Relaxed structures: Fr2LiAlF6

One point defect at a time was put into Fr2LiAlF6: F vacancy; F interstitial; Ar interstitial. The perfect cell has 30 atoms. Its lattice was held, and the atoms relaxed.

Fr2LiAlF6 (P-3m1), relaxed in HSE06:
{"group": "P-3m1", "cell": {"a": 6.409, "c": 5.048}, "sites": [["Al", "1b", 0, 0, 0.5], ["F", "6i", 0.1299, 0.2598, 0.7186], ["Fr", "2d", "1/3", "2/3", 0.2316], ["Li", "1a", 0, 0, 0]]}

Fr2LiAlF6 (P-3m1), relaxed in PBEsol:
{"group": "P-3m1", "cell": {"a": 6.293, "c": 5.018}, "sites": [["Al", "1b", 0, 0, 0.5], ["F", "6i", 0.133, 0.266, 0.2798], ["Fr", "2d", "1/3", "2/3", 0.772], ["Li", "1a", 0, 0, 0]]}

Fr2LiAlF6 (P-3m1), relaxed in r2SCAN+D4:
{"group": "P-3m1", "cell": {"a": 6.316, "c": 4.975}, "sites": [["Al", "1b", 0, 0, 0.5], ["F", "6i", 0.1319, 0.2639, 0.279], ["Fr", "2d", "1/3", "2/3", 0.7712], ["Li", "1a", 0, 0, 0]]}

A neutral F vacancy in Fr2LiAlF6 (P-3m1), 30-atom cell, spin-polarized, relaxed in HSE06:
29
Lattice="6.4088 0 5.0484 -3.2044 5.5501 5.0484 -3.2044 -5.5501 5.0484" pbc="T T T"
Al -0.003 0.004 2.537
F -1.245 -0.723 3.639
F 1.256 -0.719 3.625
F 0.006 1.438 3.642
Li 0.004 -0.003 5.05
Li 6.302 0.064 5.086
Fr -3.192 -1.841 6.203
Fr 3.199 -1.848 6.217
Fr -0.011 3.692 6.227
F -1.977 -4.816 6.476
F 0.005 -1.445 6.463
F -1.243 0.72 6.463
F 1.255 0.718 6.462
F 5.14 0.733 6.487
F -3.226 4.123 6.476
Al 0.005 -0.002 7.564
F 3.267 -4.149 8.696
F -1.241 -0.724 8.668
F 1.253 -0.73 8.661
F 0.005 1.439 8.67
F 2.022 4.793 8.7
Fr -0.015 -3.689 8.928
Fr -3.189 1.849 8.934
Fr 3.211 1.835 8.938
Li -0.003 0 10.073
F -0.022 -1.44 11.471
F -1.267 0.728 11.548
F 1.232 0.738 11.472
Al 0.008 -0.008 12.591

A neutral F vacancy in Fr2LiAlF6 (P-3m1), 30-atom cell, spin-polarized, relaxed in PBEsol:
29
Lattice="6.2934 0 5.0178 -3.1467 5.4502 5.0178 -3.1467 -5.4502 5.0178" pbc="T T T"
Al -0.001 0.003 2.522
F -1.251 -0.726 3.624
F 1.264 -0.724 3.613
F 0.004 1.448 3.628
Li 0.005 -0.004 5.021
Li 6.2 0.056 5.058
Fr -3.135 -1.809 6.168
Fr 3.142 -1.814 6.177
Fr -0.009 3.624 6.185
F -1.909 -4.714 6.426
F 0.005 -1.454 6.416
F -1.25 0.723 6.416
F 1.262 0.721 6.415
F 5.02 0.738 6.442
F -3.165 4.014 6.426
Al 0.006 -0.003 7.519
F -1.251 -0.725 8.624
F 1.259 -0.734 8.62
F 0.004 1.445 8.625
F 3.202 -4.038 8.651
F 1.952 4.694 8.655
Fr -0.012 -3.625 8.877
Fr -3.131 1.818 8.881
Fr 3.152 1.802 8.883
Li -0.004 0.001 10.013
F -0.015 -1.453 11.393
F 1.247 0.74 11.394
F -1.273 0.73 11.47
Al 0.012 -0.009 12.518

A neutral F vacancy in Fr2LiAlF6 (P-3m1), 30-atom cell, spin-polarized, relaxed in r2SCAN:
29
Lattice="6.3429 0 4.9935 -3.1714 5.4931 4.9935 -3.1714 -5.4931 4.9935" pbc="T T T"
Al -0.002 0.003 2.508
F -1.248 -0.723 3.606
F 1.257 -0.721 3.596
F 0.004 1.443 3.609
Li 0.004 -0.002 4.996
Li 6.254 0.053 5.025
Fr -3.16 -1.825 6.129
Fr 3.168 -1.83 6.144
Fr -0.006 3.655 6.154
F -1.937 -4.761 6.396
F 0.004 -1.447 6.385
F -1.246 0.722 6.387
F 1.256 0.72 6.386
F 5.075 0.733 6.41
F -3.187 4.061 6.396
Al 0.004 -0.003 7.484
F 3.216 -4.079 8.607
F -1.246 -0.723 8.583
F 1.254 -0.729 8.579
F 0.003 1.441 8.584
F 1.969 4.746 8.611
Fr -0.011 -3.654 8.836
Fr -3.158 1.832 8.842
Fr 3.176 1.819 8.844
Li -0.003 0 9.969
F -0.017 -1.448 11.341
F 1.242 0.738 11.341
F -1.261 0.724 11.411
Al 0.016 -0.012 12.463

A neutral F vacancy in Fr2LiAlF6 (P-3m1), 30-atom cell, spin-polarized, relaxed in r2SCAN+D4:
29
Lattice="6.3156 0 4.9751 -3.1578 5.4695 4.9751 -3.1578 -5.4695 4.9751" pbc="T T T"
Al -0.001 0.003 2.498
F -1.246 -0.722 3.595
F 1.255 -0.721 3.586
F 0.004 1.441 3.598
Li 0.004 -0.001 4.977
Li 6.228 0.052 5.003
Fr -3.147 -1.817 6.101
Fr 3.154 -1.825 6.119
Fr -0.006 3.641 6.128
F -1.923 -4.738 6.368
F 0.004 -1.445 6.358
F -1.244 0.721 6.361
F 1.253 0.72 6.359
F 5.048 0.732 6.383
F -3.174 4.037 6.369
Al 0.005 -0.002 7.457
F 3.2 -4.055 8.579
F -1.245 -0.722 8.555
F 1.253 -0.727 8.552
F 0.003 1.44 8.556
F 1.953 4.724 8.582
Fr -0.01 -3.639 8.806
Fr -3.147 1.822 8.813
Fr 3.162 1.814 8.816
Li -0.002 -0.001 9.935
F -0.016 -1.448 11.298
F 1.243 0.735 11.298
F -1.257 0.722 11.365
Al 0.018 -0.013 12.42

A neutral F interstitial in Fr2LiAlF6 (P-3m1), 30-atom cell, spin-polarized, relaxed in HSE06:
{"group": "P-1", "cell": {"a": 8.158, "b": 8.158, "c": 8.158, "alpha": 85.74, "beta": 85.74, "gamma": 85.74}, "sites": [["Al", "1h", 0.5, 0.5, 0.5], ["Al", "2i", 0.1775, 0.1749, 0.1497], ["F", "1b", 0, 0, 0.5], ["F", "2i", 0.0286, 0.7716, 0.9167], ["F", "2i", 0.1104, 0.9704, 0.1993], ["F", "2i", 0.1224, 0.2568, 0.3478], ["F", "2i", 0.2356, 0.1042, 0.9455], ["F", "2i", 0.2517, 0.3773, 0.09], ["F", "2i", 0.299, 0.56, 0.4264], ["F", "2i", 0.3799, 0.116, 0.2283], ["F", "2i", 0.4278, 0.2962, 0.5523], ["F", "2i", 0.4407, 0.5703, 0.7031], ["Fr", "2i", 0.073, 0.4065, 0.7372], ["Fr", "2i", 0.28, 0.9167, 0.6061], ["Fr", "2i", 0.4054, 0.7413, 0.0805], ["Li", "1a", 0, 0, 0], ["Li", "2i", 0.334, 0.3419, 0.3229]]}

A neutral F interstitial in Fr2LiAlF6 (P-3m1), 30-atom cell, spin-polarized, relaxed in PBEsol:
{"group": "P-1", "cell": {"a": 8.049, "b": 8.049, "c": 8.049, "alpha": 85.24, "beta": 85.24, "gamma": 85.24}, "sites": [["Al", "1h", 0.5, 0.5, 0.5], ["Al", "2i", 0.1744, 0.1507, 0.1768], ["F", "1c", 0, 0.5, 0], ["F", "2i", 0.0346, 0.7999, 0.8888], ["F", "2i", 0.1045, 0.9419, 0.2379], ["F", "2i", 0.1134, 0.2298, 0.3844], ["F", "2i", 0.2313, 0.0837, 0.9674], ["F", "2i", 0.2598, 0.351, 0.1217], ["F", "2i", 0.2921, 0.5546, 0.4276], ["F", "2i", 0.3798, 0.0871, 0.253], ["F", "2i", 0.4287, 0.2933, 0.563], ["F", "2i", 0.438, 0.5746, 0.7041], ["Fr", "2i", 0.0835, 0.3976, 0.7239], ["Fr", "2i", 0.2581, 0.9203, 0.5945], ["Fr", "2i", 0.4064, 0.7374, 0.0726], ["Li", "1a", 0, 0, 0], ["Li", "2i", 0.3417, 0.3225, 0.3352]]}

A neutral F interstitial in Fr2LiAlF6 (P-3m1), 30-atom cell, spin-polarized, relaxed in r2SCAN:
{"group": "P-1", "cell": {"a": 8.073, "b": 8.073, "c": 8.073, "alpha": 85.76, "beta": 85.76, "gamma": 85.76}, "sites": [["Al", "1h", 0.5, 0.5, 0.5], ["Al", "2i", 0.1737, 0.1522, 0.1756], ["F", "1c", 0, 0.5, 0], ["F", "2i", 0.0333, 0.7984, 0.8913], ["F", "2i", 0.1032, 0.9454, 0.235], ["F", "2i", 0.1144, 0.2309, 0.3811], ["F", "2i", 0.2293, 0.0846, 0.9678], ["F", "2i", 0.2577, 0.3517, 0.1212], ["F", "2i", 0.2941, 0.5535, 0.427], ["F", "2i", 0.3779, 0.0907, 0.2511], ["F", "2i", 0.429, 0.2947, 0.5603], ["F", "2i", 0.4391, 0.574, 0.7029], ["Fr", "2i", 0.0829, 0.3959, 0.721], ["Fr", "2i", 0.2583, 0.9205, 0.5944], ["Fr", "2i", 0.4063, 0.7374, 0.0727], ["Li", "1a", 0, 0, 0], ["Li", "2i", 0.3414, 0.3236, 0.3342]]}

A neutral F interstitial in Fr2LiAlF6 (P-3m1), 30-atom cell, spin-polarized, relaxed in r2SCAN+D4:
{"group": "P-1", "cell": {"a": 8.04, "b": 8.04, "c": 8.04, "alpha": 85.73, "beta": 85.73, "gamma": 85.73}, "sites": [["Al", "1h", 0.5, 0.5, 0.5], ["Al", "2i", 0.1748, 0.1736, 0.1533], ["F", "1b", 0, 0, 0.5], ["F", "2i", 0.0335, 0.7711, 0.9149], ["F", "2i", 0.1076, 0.9658, 0.2021], ["F", "2i", 0.1203, 0.2581, 0.3534], ["F", "2i", 0.2345, 0.103, 0.9459], ["F", "2i", 0.2509, 0.378, 0.0907], ["F", "2i", 0.2963, 0.5615, 0.4261], ["F", "2i", 0.3808, 0.114, 0.232], ["F", "2i", 0.4263, 0.2935, 0.5538], ["F", "2i", 0.4398, 0.5709, 0.7064], ["Fr", "2i", 0.0723, 0.4058, 0.737], ["Fr", "2i", 0.2795, 0.9184, 0.6061], ["Fr", "2i", 0.4052, 0.7413, 0.0795], ["Li", "1a", 0, 0, 0], ["Li", "2i", 0.3338, 0.3418, 0.3239]]}

A neutral Ar interstitial in Fr2LiAlF6 (P-3m1), 30-atom cell, relaxed in HSE06:
{"group": "P-1", "cell": {"a": 8.158, "b": 8.158, "c": 8.158, "alpha": 85.74, "beta": 85.74, "gamma": 85.74}, "sites": [["Al", "1h", 0.5, 0.5, 0.5], ["Al", "2i", 0.1698, 0.1903, 0.1378], ["Ar", "1b", 0, 0, 0.5], ["F", "2i", 0.0363, 0.7638, 0.9266], ["F", "2i", 0.1117, 0.9815, 0.1868], ["F", "2i", 0.1163, 0.2726, 0.3361], ["F", "2i", 0.232, 0.1208, 0.9346], ["F", "2i", 0.2426, 0.3932, 0.0785], ["F", "2i", 0.298, 0.5664, 0.4317], ["F", "2i", 0.3703, 0.134, 0.2118], ["F", "2i", 0.4234, 0.2979, 0.5484], ["F", "2i", 0.4486, 0.5624, 0.7072], ["Fr", "2i", 0.0766, 0.4067, 0.7296], ["Fr", "2i", 0.3259, 0.9169, 0.654], ["Fr", "2i", 0.4027, 0.7402, 0.0954], ["Li", "1a", 0, 0, 0], ["Li", "2i", 0.3248, 0.3555, 0.3172]]}

A neutral Ar interstitial in Fr2LiAlF6 (P-3m1), 30-atom cell, relaxed in PBEsol:
{"group": "P-1", "cell": {"a": 8.049, "b": 8.049, "c": 8.049, "alpha": 85.24, "beta": 85.24, "gamma": 85.24}, "sites": [["Al", "1h", 0.5, 0.5, 0.5], ["Al", "2i", 0.1896, 0.139, 0.169], ["Ar", "1c", 0, 0.5, 0], ["F", "2i", 0.0231, 0.811, 0.8896], ["F", "2i", 0.1188, 0.9327, 0.2344], ["F", "2i", 0.1293, 0.2148, 0.3718], ["F", "2i", 0.2383, 0.0738, 0.9596], ["F", "2i", 0.2744, 0.3399, 0.1135], ["F", "2i", 0.2951, 0.5501, 0.4211], ["F", "2i", 0.3953, 0.0766, 0.2442], ["F", "2i", 0.4296, 0.5693, 0.7051], ["F", "2i", 0.4372, 0.289, 0.554], ["Fr", "2i", 0.0814, 0.3488, 0.6747], ["Fr", "2i", 0.2593, 0.9073, 0.5969], ["Fr", "2i", 0.4062, 0.7304, 0.0765], ["Li", "1a", 0, 0, 0], ["Li", "2i", 0.3569, 0.3169, 0.3247]]}

A neutral Ar interstitial in Fr2LiAlF6 (P-3m1), 30-atom cell, relaxed in r2SCAN:
{"group": "P-1", "cell": {"a": 8.073, "b": 8.073, "c": 8.073, "alpha": 85.76, "beta": 85.76, "gamma": 85.76}, "sites": [["Al", "1h", 0.5, 0.5, 0.5], ["Al", "2i", 0.1895, 0.1401, 0.1678], ["Ar", "1c", 0, 0.5, 0], ["F", "2i", 0.0216, 0.811, 0.8906], ["F", "2i", 0.1182, 0.9358, 0.2316], ["F", "2i", 0.1313, 0.215, 0.3693], ["F", "2i", 0.2367, 0.0747, 0.96], ["F", "2i", 0.2735, 0.3399, 0.1139], ["F", "2i", 0.2966, 0.5487, 0.4212], ["F", "2i", 0.3942, 0.0791, 0.2428], ["F", "2i", 0.4311, 0.5688, 0.7037], ["F", "2i", 0.4372, 0.2904, 0.5523], ["Fr", "2i", 0.0817, 0.3492, 0.6744], ["Fr", "2i", 0.2587, 0.9071, 0.5965], ["Fr", "2i", 0.4055, 0.7298, 0.0761], ["Li", "1a", 0, 0, 0], ["Li", "2i", 0.3563, 0.3173, 0.3245]]}

A neutral Ar interstitial in Fr2LiAlF6 (P-3m1), 30-atom cell, relaxed in r2SCAN+D4:
{"group": "P-1", "cell": {"a": 8.04, "b": 8.04, "c": 8.04, "alpha": 85.73, "beta": 85.73, "gamma": 85.73}, "sites": [["Al", "1h", 0.5, 0.5, 0.5], ["Al", "2i", 0.1665, 0.1896, 0.1406], ["Ar", "1b", 0, 0, 0.5], ["F", "2i", 0.0421, 0.7637, 0.9241], ["F", "2i", 0.1089, 0.9775, 0.1897], ["F", "2i", 0.1134, 0.2737, 0.3411], ["F", "2i", 0.2303, 0.1181, 0.9356], ["F", "2i", 0.241, 0.3948, 0.0792], ["F", "2i", 0.2956, 0.5695, 0.4315], ["F", "2i", 0.3687, 0.132, 0.2155], ["F", "2i", 0.4206, 0.2961, 0.5489], ["F", "2i", 0.448, 0.5626, 0.7104], ["Fr", "2i", 0.0753, 0.405, 0.7294], ["Fr", "2i", 0.3259, 0.9181, 0.6505], ["Fr", "2i", 0.404, 0.7419, 0.0929], ["Li", "1a", 0, 0, 0], ["Li", "2i", 0.3246, 0.3557, 0.3175]]}
